Relaxed crystal structures

NiCu (R-3m), relaxed in PBEsol:
{"group": "R-3m", "cell": {"a": 2.471, "c": 12.199}, "sites": [["Ni", "3a", 0, 0, 0], ["Cu", "3b", 0, 0, 0.5]]}

Pt5Cu4 (I4/mmm), relaxed in r2SCAN:
{"group": "I4/mmm", "cell": {"a": 8.027, "c": 3.855}, "sites": [["Pt", "2a", 0, 0, 0], ["Pt", "8h", 0.33, 0.33, 0], ["Cu", "8i", 0.3403, 0, 0]]}

Pt5Cu4 (P-3m1), relaxed in r2SCAN:
{"group": "P-3m1", "cell": {"a": 2.718, "c": 19.428}, "sites": [["Pt", "1a", 0, 0, 0], ["Cu", "2d", "1/3", "2/3", 0.1096], ["Pt", "2d", "1/3", "2/3", 0.7809], ["Cu", "2c", 0, 0, 0.3288], ["Pt", "2d", "1/3", "2/3", 0.4373]]}

Ti4Ir3 (P-1), relaxed in r2SCAN:
{"group": "P-1", "cell": {"a": 5.37, "b": 6.81, "c": 6.872, "alpha": 113.33, "beta": 102.47, "gamma": 104.39}, "sites": [["Ti", "1a", 0, 0, 0], ["Ti", "1d", 0.5, 0, 0], ["Ti", "2i", 0.0699, 0.28, 0.432], ["Ti", "2i", 0.198, 0.8639, 0.2944], ["Ti", "2i", 0.3509, 0.4311, 0.1447], ["Ir", "2i", 0.1397, 0.5681, 0.8537], ["Ir", "2i", 0.3189, 0.1562, 0.7311], ["Ir", "2i", 0.433, 0.7153, 0.577]]}

Ti4Ir3 (I4/mmm), relaxed in r2SCAN:
{"group": "I4/mmm", "cell": {"a": 2.986, "c": 23.695}, "sites": [["Ir", "2a", 0, 0, 0], ["Ir", "4e", 0, 0, 0.1422], ["Ti", "4e", 0, 0, 0.2879], ["Ti", "4e", 0, 0, 0.4283]]}

CoCu8 (I4/mmm), relaxed in r2SCAN:
{"group": "I4/mmm", "cell": {"a": 7.583, "c": 3.593}, "sites": [["Co", "2a", 0, 0, 0], ["Cu", "8h", 0.3334, 0.3334, 0], ["Cu", "8i", 0.3334, 0, 0]]}

CoCu8 (P-3m1), relaxed in r2SCAN:
{"group": "P-3m1", "cell": {"a": 2.514, "c": 18.721}, "sites": [["Co", "1a", 0, 0, 0], ["Cu", "2d", "1/3", "2/3", 0.1116], ["Cu", "2d", "1/3", "2/3", 0.7773], ["Cu", "2c", 0, 0, 0.3337], ["Cu", "2d", "1/3", "2/3", 0.4446]]}
